Relaxed crystal structures

Cu3SiO4 (P4/n), relaxed in r2SCAN+U+rVV10:
{"group": "P4/n", "origin": 2, "cell": {"a": 6.213, "c": 4.922}, "sites": [["Cu", "2c", 0.25, 0.25, 0.3538], ["Cu", "4d", 0, 0, 0], ["Si", "2b", 0.25, 0.75, 0.5], ["O", "8g", 0.0503, 0.6725, 0.6909]]}

Gd3CuO6 (R-3), relaxed in r2SCAN+U+rVV10:
{"group": "R-3", "cell": {"a": 9.547, "c": 10.469}, "sites": [["Cu", "3a", 0, 0, 0], ["Cu", "3b", 0, 0, 0.5], ["Gd", "18f", 0.0444, 0.2677, 0.1944], ["O", "18f", 0.0317, 0.2021, 0.4018], ["O", "18f", 0.1869, 0.1581, 0.1094]]}
